Relaxed structures: Im-3m Na(111) on P63/mmc NiSb(10-10)

4 cells of Na(111) on 6 of NiSb(10-10), with [1-21] along [0001]; the film is strained by −0.4% and −0.7% in the plane and +0.7% along its normal. The learned potential PET-MAD placed the film on the substrate, for up to three pairs of terminations. DFT then relaxed up to 6 Å on each side of the interface, with the rest of the substrate held and the rest of the film rigid, and the same atoms of each slab alone.

The interface (Na40Ni48Sb48), relaxed in r2SCAN+rVV10:
136
Lattice="0 10.203 0 -11.7445 0 0 0 0 38.4" pbc="T T F"
Sb -7.829 1.274 7.078
Sb -3.914 1.274 7.078
Sb 0.001 1.274 7.078
Sb -7.829 6.376 7.078
Sb -3.914 6.376 7.078
Sb 0.001 6.376 7.078
Ni -9.788 0.03 8.238
Ni -5.873 0.03 8.238
Ni -1.959 0.03 8.238
Ni -9.787 2.518 8.237
Ni -5.872 2.518 8.237
Ni -1.957 2.518 8.237
Ni -9.788 5.131 8.238
Ni -5.873 5.131 8.238
Ni -1.959 5.131 8.238
Ni -9.787 7.62 8.237
Ni -5.872 7.62 8.237
Ni -1.957 7.62 8.237
Sb -7.83 3.825 9.161
Sb -3.916 3.825 9.161
Sb -0.001 3.825 9.161
Sb -7.83 8.927 9.161
Sb -3.916 8.927 9.161
Sb -0.001 8.927 9.161
Sb -9.787 1.275 10.437
Sb -5.872 1.275 10.437
Sb -1.958 1.275 10.437
Sb -9.787 6.377 10.437
Sb -5.872 6.377 10.437
Sb -1.958 6.377 10.437
Ni -7.829 2.559 11.511
Ni -3.914 2.559 11.511
Ni 0 2.559 11.511
Ni -7.83 5.094 11.51
Ni -3.915 5.094 11.51
Ni -0.001 5.094 11.51
Ni -7.829 7.66 11.511
Ni -3.914 7.66 11.511
Ni 0 7.66 11.511
Ni -7.83 10.195 11.51
Ni -3.915 10.195 11.51
Ni -0.001 10.195 11.51
Sb -9.787 3.826 12.631
Sb -5.872 3.826 12.631
Sb -1.957 3.826 12.631
Sb -9.787 8.928 12.631
Sb -5.872 8.928 12.631
Sb -1.957 8.928 12.631
Sb -7.83 1.275 13.761
Sb -3.915 1.275 13.761
Sb 0 1.275 13.761
Sb -7.83 6.377 13.761
Sb -3.915 6.377 13.761
Sb 0 6.377 13.761
Ni -9.786 0.004 14.877
Ni -5.872 0.002 14.879
Ni -1.96 0.002 14.877
Ni -9.786 2.548 14.88
Ni -5.872 2.548 14.88
Ni -1.958 2.549 14.878
Ni -9.786 5.104 14.878
Ni -5.873 5.104 14.879
Ni -1.958 5.105 14.877
Ni -5.872 7.65 14.88
Ni -1.959 7.649 14.88
Ni -9.787 7.651 14.878
Sb -7.829 3.822 15.964
Sb -3.915 3.832 15.959
Sb 0 3.829 15.955
Sb -7.83 8.933 15.959
Sb -3.915 8.923 15.965
Sb -0.001 8.931 15.953
Sb -9.784 1.274 17.216
Sb -5.877 1.276 17.216
Sb -1.959 1.276 17.214
Sb -9.788 6.377 17.213
Sb -5.869 6.378 17.216
Sb -1.961 6.374 17.217
Ni -11.743 2.585 18.164
Ni -7.83 2.575 18.194
Ni -3.916 2.588 18.164
Ni -7.826 5.072 18.172
Ni -3.913 5.069 18.188
Ni -0.004 5.07 18.174
Ni -7.829 7.69 18.163
Ni -3.914 7.677 18.193
Ni -0.002 7.687 18.163
Ni -11.741 10.172 18.17
Ni -7.831 10.17 18.188
Ni -3.921 10.173 18.174
Sb -9.782 3.842 19.393
Sb -5.882 3.83 19.413
Sb -1.954 3.805 19.421
Sb -9.796 8.909 19.417
Sb -5.867 8.924 19.416
Sb -1.965 8.948 19.391
Na -11.598 1.313 20.656
Na -4.071 1.352 20.651
Na -0.213 6.425 20.652
Na -7.763 6.452 20.652
Na -7.91 1.182 20.764
Na -3.889 6.285 20.762
Na -9.932 4.369 22.48
Na -1.959 9.48 22.48
Na -6.306 3.751 22.612
Na -5.563 8.815 22.637
Na -1.889 3.514 22.713
Na -9.962 8.632 22.7
Na -10.524 1.605 24.31
Na -1.355 6.715 24.29
Na -4.362 1.55 24.439
Na -7.558 6.638 24.449
Na -7.491 0.097 25.346
Na -4.399 5.217 25.337
Na -1.505 0.004 25.73
Na -10.416 5.097 25.733
Na -7.423 3.435 26.578
Na -1.551 3.435 26.578
Na -10.359 8.537 26.578
Na -4.487 8.537 26.578
Na -10.359 1.733 27.835
Na -4.487 1.733 27.835
Na -7.423 6.835 27.835
Na -1.55 6.835 27.835
Na -7.422 0.033 29.128
Na -1.549 0.033 29.128
Na -10.358 5.134 29.128
Na -4.485 5.134 29.128
Na -7.421 3.434 30.122
Na -1.548 3.434 30.122
Na -10.357 8.536 30.122
Na -4.485 8.536 30.122
Na -10.349 1.727 31.334
Na -4.477 1.727 31.334
Na -7.413 6.828 31.334
Na -1.541 6.828 31.334

The strained slab of Im-3m Na(111) alone (Na40), relaxed in r2SCAN+rVV10:
40
Lattice="0 10.203 0 -11.7445 0 0 0 0 24" pbc="T T F"
Na -10.36 1.923 6.682
Na -4.511 1.976 6.682
Na -7.532 6.69 6.682
Na -1.412 6.688 6.689
Na -1.574 0.04 7.831
Na -7.419 0.023 7.857
Na -4.479 5.261 8.04
Na -10.342 5.162 8.223
Na -4.491 8.604 8.85
Na -7.391 3.428 8.908
Na -1.574 3.429 8.906
Na -10.363 8.606 8.861
Na -10.361 1.766 10.217
Na -4.482 1.75 10.216
Na -7.425 6.861 10.219
Na -1.55 6.862 10.222
Na -7.426 0.048 11.467
Na -1.568 0.054 11.459
Na -4.492 5.14 11.541
Na -10.362 5.149 11.619
Na -7.428 3.448 12.562
Na -1.556 3.448 12.562
Na -10.364 8.549 12.562
Na -4.492 8.549 12.562
Na -10.364 1.745 13.82
Na -4.492 1.745 13.82
Na -7.428 6.847 13.82
Na -1.555 6.847 13.82
Na -7.426 0.045 15.112
Na -1.554 0.045 15.112
Na -10.363 5.146 15.112
Na -4.49 5.146 15.112
Na -7.426 3.447 16.107
Na -1.554 3.447 16.107
Na -10.362 8.548 16.107
Na -4.49 8.548 16.107
Na -10.354 1.739 17.318
Na -4.482 1.739 17.318
Na -7.418 6.841 17.318
Na -1.546 6.841 17.318
